Relaxed structures from a DFT study of B substituting for Si at the (101) twin boundary in C54 TiSi2

They can include metastable forms and reference structures, such as a clean host or a free molecule. Learned potentials proposed many of the starting structures, and made any amorphous part.

A slab (112 Si and 56 Ti atoms), relaxed in r2SCAN with the first 20 atoms held:
168
Lattice="8.228 4.885 0 -8.228 4.885 0 0 0 39.89" pbc="T T F"
Ti 1.039 1.684 16.907
Ti -5.15 4.126 16.907
Ti 3.078 4.126 16.907
Ti 1.039 6.569 16.907
Si 2.454 2.659 18.899
Ti -3.07 2.854 18.903
Si -0.406 2.855 18.904
Si -6.565 5.101 18.899
Si 1.663 5.101 18.899
Si -3.705 5.297 18.904
Ti -1.041 5.296 18.903
Si 4.523 5.297 18.904
Ti 7.187 5.296 18.903
Si 2.454 7.544 18.899
Ti -3.07 7.739 18.903
Si -0.406 7.74 18.904
Ti 1.041 1.681 20.889
Ti -5.151 4.123 20.889
Ti 3.077 4.123 20.889
Ti 1.041 6.566 20.889
Si 1.535 3.138 6.353
Si -3.587 3.261 6.38
Si -5.609 5.851 6.443
Si 1.377 8.614 6.447
Si -0.475 0.764 6.52
Ti -1.056 3.183 6.485
Si 4.45 3.211 6.492
Ti 5.183 5.648 6.527
Ti -3.049 5.659 6.498
Ti -1.137 8.082 6.506
Si -0.471 5.65 6.57
Si 2.788 6.592 6.588
Ti 3.065 4.389 8.393
Ti 1.035 1.869 8.507
Ti -5.154 4.319 8.468
Si -2.343 4.337 8.542
Si 0.346 4.342 8.482
Si -4.417 6.806 8.55
Ti 1.013 6.822 8.471
Si -1.749 1.907 8.562
Si 5.852 4.337 8.569
Si -1.794 6.781 8.57
Si 0.235 9.231 8.594
Si 3.916 6.777 8.694
Ti -1.032 0.628 10.637
Ti -3.078 3.066 10.629
Si -0.279 3.076 10.615
Si 2.376 3.11 10.574
Ti 5.145 3.06 10.64
Si -6.47 5.531 10.617
Si -3.818 5.504 10.629
Ti -1.031 5.507 10.622
Si 1.74 5.545 10.587
Si 2.354 7.98 10.613
Si 4.414 5.486 10.684
Si -0.309 7.946 10.651
Si -2.359 1.799 12.707
Si 0.309 1.799 12.692
Si -4.423 4.237 12.703
Si -1.74 4.242 12.701
Ti 1.035 4.24 12.694
Si 3.793 4.232 12.72
Si 6.478 4.237 12.706
Ti -5.142 6.684 12.693
Si -2.364 6.677 12.705
Si 0.315 6.677 12.7
Ti 3.081 6.678 12.7
Ti 1.028 9.123 12.704
Si -0.3 0.524 14.766
Si 1.759 2.946 14.787
Si -3.807 2.964 14.767
Ti -1.028 2.963 14.773
Si 4.422 2.961 14.772
Si -5.87 5.39 14.787
Ti -3.081 5.402 14.774
Si -0.303 5.407 14.767
Si 2.354 5.39 14.793
Ti 5.146 5.404 14.774
Ti -1.028 7.848 14.773
Si 1.76 7.832 14.791
Si -1.756 1.691 16.836
Si -2.354 4.132 16.837
Si 5.875 4.133 16.837
Si -1.757 6.575 16.836
Si 0.292 4.123 16.863
Si -4.404 6.565 16.864
Si 3.824 6.566 16.862
Si 0.292 9.009 16.862
Si 0.291 4.122 20.944
Si -4.401 6.563 20.943
Si 3.827 6.564 20.943
Si 0.292 9.007 20.943
Si -1.757 1.69 20.973
Si -2.354 4.133 20.973
Si 5.874 4.133 20.972
Si -1.756 6.575 20.973
Si -0.304 0.525 23.037
Si 1.761 2.939 23.004
Si -3.805 2.968 23.038
Ti -1.029 2.966 23.038
Si 4.423 2.967 23.036
Si -5.87 5.382 23.003
Ti -3.08 5.409 23.039
Si -0.304 5.411 23.038
Si 2.356 5.382 23.003
Ti 5.147 5.407 23.038
Si 1.761 7.825 23.004
Ti -1.03 7.851 23.039
Si -2.358 1.807 25.112
Si 0.312 1.788 25.108
Si -4.423 4.23 25.108
Si -1.749 4.248 25.114
Ti 1.03 4.229 25.085
Si 3.804 4.227 25.103
Si 6.481 4.249 25.119
Ti -5.143 6.669 25.084
Si -2.362 6.692 25.119
Si 0.308 6.676 25.109
Ti 3.086 6.671 25.084
Ti 1.031 9.115 25.085
Ti -1.03 0.634 27.21
Ti -3.078 3.072 27.203
Si -0.31 3.07 27.182
Si 2.368 3.053 27.17
Ti 5.145 3.078 27.211
Si -6.484 5.503 27.173
Si -3.801 5.514 27.18
Ti -1.024 5.518 27.2
Si 1.753 5.498 27.168
Si 4.439 5.51 27.162
Si 2.362 7.945 27.167
Si -0.306 7.962 27.191
Si 0.313 4.33 29.235
Ti 3.086 4.328 29.239
Ti 1.037 6.782 29.243
Si 3.817 6.755 29.203
Si -1.735 1.938 29.309
Ti 1.037 1.891 29.257
Ti -5.148 4.334 29.25
Si -2.351 4.372 29.283
Si 5.855 4.388 29.321
Si -4.406 6.772 29.257
Si -1.754 6.809 29.28
Si 0.283 9.23 29.271
Si -3.913 3.168 31.192
Si 1.797 3.165 31.314
Si 4.42 3.195 31.334
Si -5.881 5.608 31.341
Si -0.229 5.619 31.29
Si 2.379 5.607 31.314
Si 1.754 8.061 31.321
Si -0.341 0.732 31.402
Ti -1.009 3.213 31.423
Ti -3.07 5.596 31.426
Ti -1.029 8.03 31.386
Ti 5.166 5.665 31.5
Si 0.475 2.034 33.319
Si -2.784 2.982 33.299
Ti 3.053 2.045 33.386
Ti -7.168 4.453 33.399
Ti 1.139 4.466 33.378
Si 3.777 4.482 33.393
Si -1.373 5.012 33.438
Si 0.484 6.918 33.368
Ti 3.05 6.918 33.358
Si -2.614 7.139 33.443
Si 6.695 4.434 33.526
Si -4.639 4.532 33.506

A slab (1 B, 111 Si and 56 Ti atoms, net moment 0.9 μB), relaxed in r2SCAN with the first 20 atoms held:
168
Lattice="8.228 4.885 0 -8.228 4.885 0 0 0 39.89" pbc="T T F"
Ti 1.039 1.684 16.907
Ti -5.15 4.126 16.907
Ti 3.078 4.126 16.907
Ti 1.039 6.569 16.907
Si 2.454 2.659 18.899
Ti -3.07 2.854 18.903
Si -0.406 2.855 18.904
Si -6.565 5.101 18.899
Si 1.663 5.101 18.899
Si -3.705 5.297 18.904
Ti -1.041 5.296 18.903
Si 4.523 5.297 18.904
Ti 7.187 5.296 18.903
Si 2.454 7.544 18.899
Ti -3.07 7.739 18.903
Si -0.406 7.74 18.904
Ti 1.041 1.681 20.889
Ti -5.151 4.123 20.889
Ti 3.077 4.123 20.889
Ti 1.041 6.566 20.889
Si 1.535 3.139 6.354
Si -3.586 3.261 6.38
Si -5.609 5.852 6.443
Si 1.377 8.615 6.447
Si -0.475 0.764 6.52
Ti -1.056 3.182 6.485
Si 4.45 3.212 6.492
Ti 5.183 5.648 6.527
Ti -3.049 5.659 6.498
Ti -1.137 8.082 6.506
Si -0.471 5.65 6.57
Si 2.788 6.593 6.588
Ti 3.065 4.389 8.393
Ti 1.035 1.869 8.507
Ti -5.154 4.319 8.468
Si -2.343 4.337 8.542
Si 0.346 4.342 8.482
Si -4.417 6.806 8.55
Ti 1.013 6.822 8.471
Si -1.749 1.907 8.562
Si 5.852 4.337 8.569
Si -1.793 6.781 8.57
Si 0.235 9.231 8.594
Si 3.917 6.777 8.694
Ti -1.032 0.628 10.637
Ti -3.078 3.066 10.629
Si -0.279 3.076 10.615
Si 2.376 3.11 10.574
Ti 5.145 3.06 10.64
Si -6.47 5.531 10.616
Si -3.818 5.504 10.629
Ti -1.031 5.507 10.622
Si 1.74 5.545 10.587
Si 2.354 7.979 10.613
Si 4.414 5.486 10.684
Si -0.309 7.946 10.651
Si -2.359 1.799 12.707
Si 0.309 1.799 12.692
Si -4.423 4.237 12.703
Si -1.74 4.242 12.701
Ti 1.035 4.24 12.694
Si 3.793 4.232 12.72
Si 6.478 4.237 12.706
Ti -5.142 6.684 12.693
Si -2.364 6.677 12.705
Si 0.315 6.677 12.7
Ti 3.081 6.678 12.7
Ti 1.028 9.123 12.704
Si -0.3 0.524 14.766
Si 1.759 2.946 14.787
Si -3.807 2.964 14.767
Ti -1.028 2.963 14.773
Si 4.422 2.961 14.772
Si -5.87 5.39 14.787
Ti -3.081 5.402 14.774
Si -0.303 5.407 14.767
Si 2.353 5.39 14.793
Ti 5.146 5.404 14.774
Ti -1.028 7.848 14.773
Si 1.76 7.832 14.791
Si -1.756 1.691 16.836
Si -2.354 4.132 16.837
Si 5.874 4.133 16.836
Si -1.757 6.575 16.836
Si 0.292 4.123 16.863
Si -4.404 6.565 16.864
Si 3.824 6.566 16.862
Si 0.292 9.009 16.862
Si 0.291 4.122 20.944
Si -4.401 6.564 20.943
Si 3.826 6.563 20.943
Si 0.291 9.007 20.943
Si -1.756 1.69 20.973
Si -2.354 4.133 20.972
Si 5.874 4.133 20.972
Si -1.756 6.575 20.973
Si -0.304 0.526 23.037
Si 1.76 2.94 23.004
Si -3.805 2.966 23.036
Ti -1.031 2.966 23.039
Si 4.423 2.967 23.037
Si -5.872 5.382 23.002
Ti -3.081 5.406 23.037
Si -0.304 5.41 23.037
Si 2.357 5.383 23.004
Ti 5.149 5.408 23.039
Si 1.76 7.824 23.004
Ti -1.028 7.852 23.039
Si -2.362 1.807 25.12
Si 0.309 1.79 25.106
Si -4.427 4.227 25.101
Si -1.749 4.248 25.116
Ti 1.03 4.232 25.085
Si 3.804 4.231 25.105
Si 6.48 4.247 25.117
Ti -5.14 6.67 25.083
Si -2.358 6.692 25.11
Si 0.31 6.675 25.112
Ti 3.084 6.67 25.087
Ti 1.03 9.114 25.085
Ti -1.022 0.629 27.203
Ti -3.082 3.077 27.216
Si -0.305 3.076 27.183
Si 2.355 3.062 27.164
Ti 5.151 3.072 27.201
Si -6.477 5.499 27.166
Si -3.787 5.508 27.156
Ti -1.034 5.518 27.205
Si 1.744 5.509 27.175
Si 4.426 5.514 27.178
Si 2.368 7.94 27.172
Si -0.307 7.954 27.188
Ti 1.029 1.895 29.225
Ti -5.149 4.33 29.243
Ti 3.082 4.338 29.247
Si -4.411 6.759 29.182
Si -1.749 1.92 29.283
Si 0.275 4.346 29.259
Si -2.365 4.38 29.326
Si 5.878 4.369 29.286
Si -1.737 6.818 29.302
Ti 1.033 6.782 29.27
Si 3.827 6.775 29.26
Si 0.31 9.22 29.261
Si 1.795 3.245 31.249
Si 4.315 3.158 31.185
Si -0.314 0.709 31.337
Si -3.801 3.19 31.341
Si -5.843 5.588 31.309
Si 2.345 5.631 31.348
Si 1.773 8.064 31.342
Ti -0.987 3.13 31.374
Si -0.343 5.606 31.395
Ti 5.145 5.59 31.44
Ti -1.006 8.065 31.415
Ti -3.078 5.667 31.5
B 0.844 1.916 32.604
Ti 3.015 2.021 33.33
Si 0.491 6.882 33.328
Si -2.802 7.884 33.316
Si -2.581 2.228 33.435
Ti 0.975 4.293 33.355
Ti -7.11 4.546 33.372
Si -4.427 4.462 33.391
Si -1.602 4.488 33.449
Ti 3.066 6.917 33.397
Si 3.511 4.503 33.518
Si 6.827 4.934 33.527
